Relaxed crystal structures

AgGaAl (P3m1), relaxed in r2SCAN:
{"group": "P3m1", "cell": {"a": 3.003, "c": 6.401}, "sites": [["Ag", "1a", 0, 0, 0], ["Al", "1b", "1/3", "2/3", 0.3281], ["Ga", "1c", "2/3", "1/3", 0.6613]]}

MgAgB (P-3m1), relaxed in r2SCAN:
{"group": "P-3m1", "cell": {"a": 3.063, "c": 10.256}, "sites": [["B", "2d", "1/3", "2/3", 0.001], ["Mg", "2c", 0, 0, 0.1647], ["Ag", "2d", "1/3", "2/3", 0.386]]}

AgInGa (Fmmm), relaxed in r2SCAN:
{"group": "Fmmm", "cell": {"a": 9.011, "b": 9.691, "c": 5.597}, "sites": [["Ag", "8f", 0.25, 0.25, 0.25], ["In", "8g", 0.1602, 0, 0], ["Ga", "8h", 0, 0.3588, 0]]}

LiAg2Ge (Fm-3m), relaxed in PBEsol:
{"group": "Fm-3m", "cell": {"a": 6.299}, "sites": [["Ge", "4a", 0, 0, 0], ["Li", "4b", 0.5, 0.5, 0.5], ["Ag", "8c", 0.25, 0.25, 0.25]]}

AgGaAl (F-43m), relaxed in r2SCAN:
{"group": "F-43m", "cell": {"a": 6.066}, "sites": [["Ag", "4a", 0, 0, 0], ["Al", "4c", 0.25, 0.25, 0.25], ["Ga", "4d", 0.75, 0.75, 0.75]]}

Ag2PbBi (P-6m2), relaxed in r2SCAN:
{"group": "P-6m2", "cell": {"a": 4.579, "c": 5.633}, "sites": [["Ag", "2g", 0, 0, 0.2505], ["Pb", "1c", "1/3", "2/3", 0], ["Bi", "1f", "2/3", "1/3", 0.5]]}

Ag2GaAl3 (P-3m1), relaxed in r2SCAN:
{"group": "P-3m1", "cell": {"a": 2.983, "c": 12.874}, "sites": [["Ga", "1a", 0, 0, 0], ["Al", "2d", "1/3", "2/3", 0.1635], ["Ag", "2d", "2/3", "1/3", 0.3303], ["Al", "1b", 0, 0, 0.5]]}

Ag2GaAl2 (R-3m), relaxed in r2SCAN:
{"group": "R-3m", "cell": {"a": 2.971, "c": 32.627}, "sites": [["Ga", "3a", 0, 0, 0], ["Ag", "6c", 0, 0, 0.2028], ["Al", "6c", 0, 0, 0.3991]]}

Ag3GaAl5 (P3m1), relaxed in r2SCAN:
{"group": "P3m1", "cell": {"a": 2.948, "c": 19.684}, "sites": [["Ga", "1a", 0, 0, 0], ["Al", "1b", "1/3", "2/3", 0.1103], ["Ag", "1c", "2/3", "1/3", 0.2214], ["Al", "1a", 0, 0, 0.3335], ["Ag", "1b", "1/3", "2/3", 0.4455], ["Al", "1c", "2/3", "1/3", 0.5564], ["Al", "1a", 0, 0, 0.668], ["Ag", "1b", "1/3", "2/3", 0.7791], ["Al", "1c", "2/3", "1/3", 0.8897]]}

Ag3GaAl5 (P3m1), relaxed in revTPSS:
{"group": "P3m1", "cell": {"a": 2.923, "c": 19.778}, "sites": [["Ga", "1a", 0, 0, 0], ["Al", "1b", "1/3", "2/3", 0.1109], ["Ag", "1c", "2/3", "1/3", 0.2221], ["Al", "1a", 0, 0, 0.3336], ["Ag", "1b", "1/3", "2/3", 0.4451], ["Al", "1c", "2/3", "1/3", 0.5555], ["Al", "1a", 0, 0, 0.6675], ["Ag", "1b", "1/3", "2/3", 0.7781], ["Al", "1c", "2/3", "1/3", 0.889]]}

AgInSn (F-43m), relaxed in r2SCAN:
{"group": "F-43m", "cell": {"a": 6.661}, "sites": [["Ag", "4a", 0, 0, 0], ["In", "4c", 0.25, 0.25, 0.25], ["Sn", "4d", 0.75, 0.75, 0.75]]}

Ag3Ga2Al4 (P-3m1), relaxed in r2SCAN:
{"group": "P-3m1", "cell": {"a": 2.991, "c": 19.256}, "sites": [["Ag", "1a", 0, 0, 0], ["Al", "2d", "1/3", "2/3", 0.1107], ["Ga", "2d", "2/3", "1/3", 0.221], ["Ag", "2c", 0, 0, 0.3338], ["Al", "2d", "1/3", "2/3", 0.4438]]}
